Relaxed structures from a DFT study of gaseous WCl5(SH); name: pentachloro(sulfanyl)tungsten

They can include metastable forms and fragments. An ion may have rearranged or come apart. Learned potentials proposed many of the starting structures.

The neutral form of WCl5(SH) (5 Cl, 1 H, 1 S and 1 W atoms, singlet), relaxed in ωB97X-D3(BJ):
8
pbc="F F F"
W -0.258 -0.19 0.209
Cl 1.831 -0.093 1.083
Cl -2.078 0.047 -1.126
Cl -1.393 -1.411 1.797
Cl -0.831 1.61 1.494
Cl 0.259 -2.231 -0.681
S 0.597 1.061 -1.577
H 1.874 1.208 -1.199

The cation of WCl5(SH) (5 Cl, 1 H, 1 S and 1 W atoms, charge +1, doublet), relaxed in ωB97X-D3(BJ):
8
pbc="F F F"
W -0.372 -0.374 0.292
Cl 1.671 -0.524 1.205
Cl -2.151 0.048 -1.006
Cl -1.492 -1.092 2.031
Cl -0.381 1.859 0.887
Cl 0.06 -2.186 -0.916
S 0.731 1.042 -1.534
H 1.933 1.226 -0.959

The anion of WCl5(SH) (5 Cl, 1 H, 1 S and 1 W atoms, charge -1, doublet), relaxed in ωB97X-D3(BJ):
8
pbc="F F F"
W -0.268 -0.128 0.157
Cl 1.825 -0.263 1.214
Cl -2.268 0.091 -1.027
Cl -1.343 -1.251 1.968
Cl -0.707 1.838 1.309
Cl 0.067 -2.238 -0.747
S 0.713 0.967 -1.655
H 1.982 0.984 -1.219

The neutral form of WCl4(SH) (4 Cl, 1 H, 1 S and 1 W atoms, doublet), relaxed in ωB97X-D3(BJ):
7
pbc="F F F"
W -0.419 -0.185 0.026
Cl 0.357 0.541 2.072
Cl -1.065 -0.852 -2.079
Cl -2.06 1.337 0.088
Cl -0.439 -2.303 0.754
S 1.49 0.489 -0.968
H 2.135 0.973 0.107

The cation of WCl4(SH) (4 Cl, 1 H, 1 S and 1 W atoms, charge +1, singlet), relaxed in ωB97X-D3(BJ):
7
pbc="F F F"
W -0.212 -0.344 -0.549
Cl 0.197 1.532 1.403
Cl -1.026 -1.858 -1.905
Cl -1.647 1.28 -1.024
Cl 0.059 -1.654 1.225
S 1.62 0.091 -1.369
H 1.008 0.953 2.219

The anion of WCl4(SH) (4 Cl, 1 H, 1 S and 1 W atoms, charge -1, triplet), relaxed in ωB97X-D3(BJ):
7
pbc="F F F"
W -0.389 -0.176 -0.002
Cl 0.383 0.57 2.144
Cl -1.062 -0.886 -2.181
Cl -2.148 1.295 0.102
Cl -0.522 -2.331 0.778
S 1.569 0.525 -0.972
H 2.169 1.003 0.132
